Relaxed structures from a DFT study of SiI3 adsorbed on Si-terminated tetragonal WSi2(112)

They can include metastable forms and reference structures, such as a clean host or a free molecule. Learned potentials proposed many of the starting structures, and made any amorphous part.

A slab (I3Si61W24), relaxed in rev-vdW-DF2 with the first 48 atoms held:
88
Lattice="12.8777 0 0 -3.2607 9.6582 0 0 0 25" pbc="T T F"
Si 3.079 3.092 6
Si 9.518 3.092 6
Si -0.154 6.311 6
Si 6.285 6.311 6
Si 3.051 9.531 6
Si 9.49 9.531 6
Si 5.51 2.3 6.67
Si 11.949 2.3 6.67
Si 2.276 5.519 6.67
Si 8.715 5.519 6.67
Si -0.957 8.739 6.67
Si 5.482 8.739 6.67
W 1.479 1.485 7.322
W 7.918 1.485 7.322
W 4.685 4.705 7.322
W 11.124 4.705 7.322
W 1.451 7.924 7.322
W 7.89 7.924 7.322
Si 3.887 0.671 7.973
Si 10.326 0.671 7.973
Si 0.654 3.89 7.973
Si 7.093 3.89 7.973
Si 3.86 7.109 7.973
Si 10.299 7.109 7.973
Si 3.085 3.098 8.643
Si 9.524 3.098 8.643
Si -0.148 6.317 8.643
Si 6.29 6.317 8.643
Si 3.057 9.537 8.643
Si 9.496 9.537 8.643
W 5.493 2.283 9.294
W 11.932 2.283 9.294
W 2.26 5.503 9.294
W 8.699 5.503 9.294
W -0.973 8.722 9.294
W 5.465 8.722 9.294
Si 1.462 1.468 9.946
Si 7.901 1.468 9.946
Si 4.668 4.688 9.946
Si 11.107 4.688 9.946
Si 1.435 7.907 9.946
Si 7.874 7.907 9.946
Si 3.893 0.676 10.616
Si 10.332 0.676 10.616
Si 0.66 3.896 10.616
Si 7.099 3.896 10.616
Si 3.866 7.115 10.616
Si 10.304 7.115 10.616
W 3.076 3.089 11.273
W 9.524 3.086 11.265
W -0.155 6.308 11.273
W 6.279 6.314 11.27
W 3.052 9.529 11.277
W 9.486 9.528 11.272
Si 5.506 2.301 11.866
Si 11.94 2.3 11.88
Si 2.271 5.517 11.877
Si 8.716 5.519 11.874
Si -0.968 8.738 11.875
Si 5.475 8.736 11.878
Si 1.463 1.453 12.763
Si 7.904 1.465 12.764
Si 4.676 4.668 12.77
Si 11.109 4.67 12.762
Si 1.44 7.89 12.754
Si 7.874 7.889 12.758
W 3.912 0.7 13.167
W 10.35 0.699 13.178
W 0.685 3.921 13.182
W 7.123 3.917 13.151
W 3.891 7.143 13.185
W 10.327 7.14 13.185
Si 3.097 3.03 13.893
Si 9.511 3.041 13.896
Si 6.289 6.246 13.896
Si -0.149 6.259 13.892
Si 3.038 9.486 13.893
Si 9.495 9.484 13.89
Si -0.731 2.208 14.381
Si 5.739 2.18 14.431
Si 2.51 5.406 14.372
Si 8.88 5.43 14.361
Si -0.719 8.638 14.364
Si 5.687 8.64 14.377
Si 5.801 2.222 16.778
I 8.195 2.318 17.456
I 4.654 4.297 17.54
I 4.787 0.225 17.842

A slab (I3Si61W24), relaxed in rev-vdW-DF2 with the first 48 atoms held:
88
Lattice="12.8777 0 0 -3.2607 9.6582 0 0 0 25" pbc="T T F"
Si 3.079 3.092 6
Si 9.518 3.092 6
Si -0.154 6.311 6
Si 6.285 6.311 6
Si 3.051 9.531 6
Si 9.49 9.531 6
Si 5.51 2.3 6.67
Si 11.949 2.3 6.67
Si 2.276 5.519 6.67
Si 8.715 5.519 6.67
Si -0.957 8.739 6.67
Si 5.482 8.739 6.67
W 1.479 1.485 7.322
W 7.918 1.485 7.322
W 4.685 4.705 7.322
W 11.124 4.705 7.322
W 1.451 7.924 7.322
W 7.89 7.924 7.322
Si 3.887 0.671 7.973
Si 10.326 0.671 7.973
Si 0.654 3.89 7.973
Si 7.093 3.89 7.973
Si 3.86 7.109 7.973
Si 10.299 7.109 7.973
Si 3.085 3.098 8.643
Si 9.524 3.098 8.643
Si -0.148 6.317 8.643
Si 6.29 6.317 8.643
Si 3.057 9.537 8.643
Si 9.496 9.537 8.643
W 5.493 2.283 9.294
W 11.932 2.283 9.294
W 2.26 5.503 9.294
W 8.699 5.503 9.294
W -0.973 8.722 9.294
W 5.465 8.722 9.294
Si 1.462 1.468 9.946
Si 7.901 1.468 9.946
Si 4.668 4.688 9.946
Si 11.107 4.688 9.946
Si 1.435 7.907 9.946
Si 7.874 7.907 9.946
Si 3.893 0.676 10.616
Si 10.332 0.676 10.616
Si 0.66 3.896 10.616
Si 7.099 3.896 10.616
Si 3.866 7.115 10.616
Si 10.304 7.115 10.616
W 3.073 3.095 11.27
W 9.517 3.089 11.273
W -0.153 6.31 11.277
W 6.281 6.309 11.272
W 3.058 9.525 11.265
W 9.487 9.528 11.273
Si 5.511 2.3 11.874
Si 11.943 2.298 11.877
Si 2.27 5.517 11.879
Si 8.704 5.518 11.875
Si -0.961 8.74 11.866
Si 5.473 8.738 11.88
Si 1.47 1.449 12.77
Si 7.903 1.451 12.762
Si 4.668 4.67 12.758
Si 11.113 4.671 12.754
Si 1.438 7.904 12.764
Si 7.875 7.892 12.763
W 3.918 0.698 13.151
W 10.357 0.701 13.182
W 0.685 3.923 13.186
W 7.121 3.92 13.185
W 3.883 7.138 13.178
W 10.324 7.139 13.167
Si 3.084 3.027 13.895
Si 9.523 3.04 13.892
Si -0.168 6.266 13.893
Si 6.29 6.265 13.889
Si 3.045 9.48 13.895
Si 9.509 9.468 13.894
Si -0.696 2.186 14.373
Si 5.673 2.211 14.361
Si 2.481 5.421 14.377
Si 8.954 5.418 14.363
Si -0.726 8.618 14.431
Si 5.679 8.648 14.381
Si -0.658 8.649 16.778
I 1.736 8.752 17.453
I 1.447 1.054 17.556
I -1.658 6.636 17.828

A slab (I3Si61W24), relaxed in rev-vdW-DF2 with the first 48 atoms held:
88
Lattice="12.8777 0 0 -3.2607 9.6582 0 0 0 25" pbc="T T F"
Si 3.079 3.092 6
Si 9.518 3.092 6
Si -0.154 6.311 6
Si 6.285 6.311 6
Si 3.051 9.531 6
Si 9.49 9.531 6
Si 5.51 2.3 6.67
Si 11.949 2.3 6.67
Si 2.276 5.519 6.67
Si 8.715 5.519 6.67
Si -0.957 8.739 6.67
Si 5.482 8.739 6.67
W 1.479 1.485 7.322
W 7.918 1.485 7.322
W 4.685 4.705 7.322
W 11.124 4.705 7.322
W 1.451 7.924 7.322
W 7.89 7.924 7.322
Si 3.887 0.671 7.973
Si 10.326 0.671 7.973
Si 0.654 3.89 7.973
Si 7.093 3.89 7.973
Si 3.86 7.109 7.973
Si 10.299 7.109 7.973
Si 3.085 3.098 8.643
Si 9.524 3.098 8.643
Si -0.148 6.317 8.643
Si 6.29 6.317 8.643
Si 3.057 9.537 8.643
Si 9.496 9.537 8.643
W 5.493 2.283 9.294
W 11.932 2.283 9.294
W 2.26 5.503 9.294
W 8.699 5.503 9.294
W -0.973 8.722 9.294
W 5.465 8.722 9.294
Si 1.462 1.468 9.946
Si 7.901 1.468 9.946
Si 4.668 4.688 9.946
Si 11.107 4.688 9.946
Si 1.435 7.907 9.946
Si 7.874 7.907 9.946
Si 3.893 0.676 10.616
Si 10.332 0.676 10.616
Si 0.66 3.896 10.616
Si 7.099 3.896 10.616
Si 3.866 7.115 10.616
Si 10.304 7.115 10.616
W 3.075 3.089 11.273
W 9.519 3.09 11.277
W -0.148 6.305 11.265
W 6.281 6.309 11.273
W 3.051 9.527 11.274
W 9.485 9.533 11.27
Si 5.499 2.299 11.875
Si 11.941 2.297 11.878
Si 2.267 5.519 11.88
Si 8.712 5.52 11.866
Si -0.956 8.739 11.874
Si 5.477 8.736 11.877
Si 1.463 1.45 12.758
Si 7.907 1.451 12.754
Si 4.669 4.673 12.763
Si 11.109 4.684 12.764
Si 1.437 7.89 12.762
Si 7.882 7.887 12.771
W 3.915 0.701 13.185
W 10.357 0.704 13.186
W 0.677 3.919 13.178
W 7.119 3.919 13.167
W 3.891 7.14 13.183
W 10.329 7.136 13.151
Si 3.084 3.046 13.89
Si 9.504 3.046 13.894
Si 6.304 6.249 13.893
Si -0.161 6.26 13.896
Si 3.057 9.479 13.893
Si 9.495 9.465 13.896
Si -0.724 2.201 14.376
Si 5.748 2.2 14.363
Si 2.474 5.427 14.379
Si 8.946 5.398 14.431
Si -0.79 8.648 14.36
Si 5.716 8.624 14.371
Si 9.008 5.44 16.777
I -1.476 5.535 17.455
I 7.86 7.517 17.536
I 7.992 3.444 17.841

A slab (I3Si61W24), relaxed in rev-vdW-DF2 with the first 48 atoms held:
88
Lattice="12.8777 0 0 -3.2607 9.6582 0 0 0 25" pbc="T T F"
Si 3.079 3.092 6
Si 9.518 3.092 6
Si -0.154 6.311 6
Si 6.285 6.311 6
Si 3.051 9.531 6
Si 9.49 9.531 6
Si 5.51 2.3 6.67
Si 11.949 2.3 6.67
Si 2.276 5.519 6.67
Si 8.715 5.519 6.67
Si -0.957 8.739 6.67
Si 5.482 8.739 6.67
W 1.479 1.485 7.322
W 7.918 1.485 7.322
W 4.685 4.705 7.322
W 11.124 4.705 7.322
W 1.451 7.924 7.322
W 7.89 7.924 7.322
Si 3.887 0.671 7.973
Si 10.326 0.671 7.973
Si 0.654 3.89 7.973
Si 7.093 3.89 7.973
Si 3.86 7.109 7.973
Si 10.299 7.109 7.973
Si 3.085 3.098 8.643
Si 9.524 3.098 8.643
Si -0.148 6.317 8.643
Si 6.29 6.317 8.643
Si 3.057 9.537 8.643
Si 9.496 9.537 8.643
W 5.493 2.283 9.294
W 11.932 2.283 9.294
W 2.26 5.503 9.294
W 8.699 5.503 9.294
W -0.973 8.722 9.294
W 5.465 8.722 9.294
Si 1.462 1.468 9.946
Si 7.901 1.468 9.946
Si 4.668 4.688 9.946
Si 11.107 4.688 9.946
Si 1.435 7.907 9.946
Si 7.874 7.907 9.946
Si 3.893 0.676 10.616
Si 10.332 0.676 10.616
Si 0.66 3.896 10.616
Si 7.099 3.896 10.616
Si 3.866 7.115 10.616
Si 10.304 7.115 10.616
W 3.075 3.09 11.272
W 9.519 3.09 11.277
W -0.148 6.305 11.265
W 6.282 6.309 11.273
W 3.051 9.528 11.273
W 9.485 9.533 11.27
Si 5.499 2.299 11.875
Si 11.942 2.297 11.878
Si 2.267 5.519 11.88
Si 8.712 5.52 11.866
Si -0.956 8.739 11.874
Si 5.477 8.736 11.877
Si 1.463 1.45 12.758
Si 7.907 1.451 12.754
Si 4.669 4.673 12.763
Si 11.11 4.684 12.764
Si 1.437 7.89 12.762
Si 7.882 7.888 12.771
W 3.915 0.701 13.185
W 10.357 0.704 13.186
W 0.677 3.918 13.178
W 7.118 3.919 13.167
W 3.891 7.14 13.182
W 10.329 7.136 13.151
Si 3.084 3.046 13.89
Si 9.504 3.046 13.893
Si 6.303 6.249 13.894
Si -0.161 6.261 13.895
Si 3.057 9.479 13.892
Si 9.495 9.466 13.895
Si -0.725 2.202 14.377
Si 5.747 2.199 14.364
Si 2.473 5.429 14.381
Si 8.946 5.399 14.431
Si 5.714 8.626 14.373
Si -0.793 8.65 14.361
Si 9.013 5.426 16.778
I -1.471 5.534 17.454
I 7.851 7.486 17.558
I 8.016 3.41 17.825

A slab (I3Si61W24), relaxed in rev-vdW-DF2 with the first 48 atoms held:
88
Lattice="12.8777 0 0 -3.2607 9.6582 0 0 0 25" pbc="T T F"
Si 3.079 3.092 6
Si 9.518 3.092 6
Si -0.154 6.311 6
Si 6.285 6.311 6
Si 3.051 9.531 6
Si 9.49 9.531 6
Si 5.51 2.3 6.67
Si 11.949 2.3 6.67
Si 2.276 5.519 6.67
Si 8.715 5.519 6.67
Si -0.957 8.739 6.67
Si 5.482 8.739 6.67
W 1.479 1.485 7.322
W 7.918 1.485 7.322
W 4.685 4.705 7.322
W 11.124 4.705 7.322
W 1.451 7.924 7.322
W 7.89 7.924 7.322
Si 3.887 0.671 7.973
Si 10.326 0.671 7.973
Si 0.654 3.89 7.973
Si 7.093 3.89 7.973
Si 3.86 7.109 7.973
Si 10.299 7.109 7.973
Si 3.085 3.098 8.643
Si 9.524 3.098 8.643
Si -0.148 6.317 8.643
Si 6.29 6.317 8.643
Si 3.057 9.537 8.643
Si 9.496 9.537 8.643
W 5.493 2.283 9.294
W 11.932 2.283 9.294
W 2.26 5.503 9.294
W 8.699 5.503 9.294
W -0.973 8.722 9.294
W 5.465 8.722 9.294
Si 1.462 1.468 9.946
Si 7.901 1.468 9.946
Si 4.668 4.688 9.946
Si 11.107 4.688 9.946
Si 1.435 7.907 9.946
Si 7.874 7.907 9.946
Si 3.893 0.676 10.616
Si 10.332 0.676 10.616
Si 0.66 3.896 10.616
Si 7.099 3.896 10.616
Si 3.866 7.115 10.616
Si 10.304 7.115 10.616
W 3.08 3.09 11.277
W 9.514 3.09 11.272
W -0.157 6.309 11.273
W 6.291 6.305 11.265
W 3.046 9.533 11.27
W 9.489 9.528 11.273
Si 5.503 2.297 11.878
Si 11.938 2.299 11.875
Si 2.273 5.52 11.866
Si 8.706 5.519 11.88
Si -0.962 8.736 11.877
Si 5.483 8.739 11.874
Si 1.468 1.451 12.754
Si 7.902 1.45 12.758
Si 4.671 4.684 12.764
Si 11.107 4.673 12.763
Si 1.443 7.888 12.771
Si 7.876 7.89 12.762
W 3.918 0.704 13.185
W 10.354 0.701 13.185
W 0.679 3.919 13.167
W 7.116 3.918 13.178
W 3.89 7.136 13.151
W 10.33 7.14 13.182
Si 3.065 3.047 13.893
Si 9.523 3.046 13.89
Si -0.136 6.249 13.893
Si 6.278 6.261 13.895
Si 3.056 9.465 13.896
Si 9.495 9.479 13.892
Si -0.692 2.199 14.364
Si 5.715 2.201 14.377
Si 2.506 5.399 14.432
Si 8.912 5.429 14.381
Si -0.724 8.625 14.372
Si 5.645 8.65 14.361
Si 2.57 5.434 16.779
I 4.962 5.533 17.459
I 1.416 7.502 17.55
I 1.561 3.429 17.834
